Relaxed structures: Fm-3m NdSb(100) on P42/mnm RuO2(110)

2 cells of NdSb(100) on 2 of RuO2(110), with [010] along [001]; the film is strained by −1.1% and −2.6% in the plane and +0.5% along its normal. The learned potential PET-MAD placed the film on the substrate, for up to three pairs of terminations. DFT then relaxed up to 6 Å on each side of the interface, with the rest of the substrate held and the rest of the film rigid, and the same atoms of each slab alone.

The interface (8 Nd, 32 O, 16 Ru and 8 Sb atoms), relaxed in r2SCAN+rVV10:
64
Lattice="6.2205 0 0 0 6.3195 0 0 0 38.4" pbc="T T F"
O 3.106 0.005 7.39
O 6.216 0.005 7.39
Ru 1.553 0.001 8.482
Ru 4.663 0.001 8.482
O 1.556 1.961 8.514
O 4.666 1.961 8.514
O 1.558 4.363 8.513
O 4.668 4.363 8.513
Ru 0.002 3.162 8.659
Ru 3.112 3.162 8.659
O 0.002 0.001 9.772
O 3.112 0.001 9.772
O 3.109 3.159 10.528
O 6.219 3.159 10.528
Ru 0.001 0.002 11.712
Ru 3.112 0.002 11.712
O 1.556 1.221 11.727
O 4.667 1.221 11.727
Ru 1.555 3.16 11.742
Ru 4.665 3.16 11.742
O 1.557 5.1 11.728
O 4.667 5.1 11.728
O 0 3.16 12.961
O 3.11 3.16 12.961
O 0 0 13.662
O 3.11 0 13.662
Ru 1.555 0.003 14.914
O 1.555 1.929 14.888
O 4.665 1.928 14.903
Ru 3.11 3.162 14.878
Ru 6.22 3.161 14.878
O 1.555 4.39 14.88
O 4.665 4.388 14.878
Ru 4.665 6.317 14.912
O 0.025 6.288 16.129
O 3.084 6.289 16.13
O 0.013 3.195 16.798
O 3.094 3.196 16.799
O 4.664 1.24 17.927
Ru 4.665 3.12 17.977
Ru 1.553 3.241 17.997
O 1.554 1.228 18.111
O 4.665 5.01 18.052
Ru 3.171 6.29 18.104
Ru 6.157 6.29 18.101
O 1.554 5.13 18.218
O 0.034 3.093 19.38
O 3.071 3.094 19.383
Nd 1.552 1.485 20.386
Sb 4.662 0.305 20.696
Nd 4.663 3.552 20.939
Sb 1.565 4.824 21.75
Nd 4.492 6.204 24.033
Sb 4.546 3.025 24.237
Sb 1.387 6.274 24.184
Nd 1.43 3.073 24.341
Sb 1.428 3.006 27.403
Nd 4.537 3.002 27.422
Nd 1.427 6.162 27.422
Sb 4.538 6.165 27.403
Nd 1.428 3.01 30.596
Nd 4.538 6.17 30.596
Sb 4.537 3.012 30.771
Sb 1.427 6.171 30.771

The strained slab of Fm-3m NdSb(100) alone (8 Nd and 8 Sb atoms), relaxed in r2SCAN+rVV10:
16
Lattice="6.2205 0 0 0 6.3195 0 0 0 23.04" pbc="T T F"
Sb 1.409 2.967 6.678
Sb 4.519 6.126 6.678
Nd 4.519 2.966 6.871
Nd 1.409 6.126 6.871
Nd 1.408 2.96 9.937
Nd 4.518 6.119 9.937
Sb 4.518 2.96 9.986
Sb 1.408 6.119 9.986
Sb 1.407 2.953 13.147
Sb 4.517 6.113 13.147
Nd 4.517 2.95 13.165
Nd 1.406 6.11 13.165
Nd 1.407 2.958 16.339
Nd 4.517 6.117 16.339
Sb 4.517 2.959 16.514
Sb 1.407 6.119 16.514
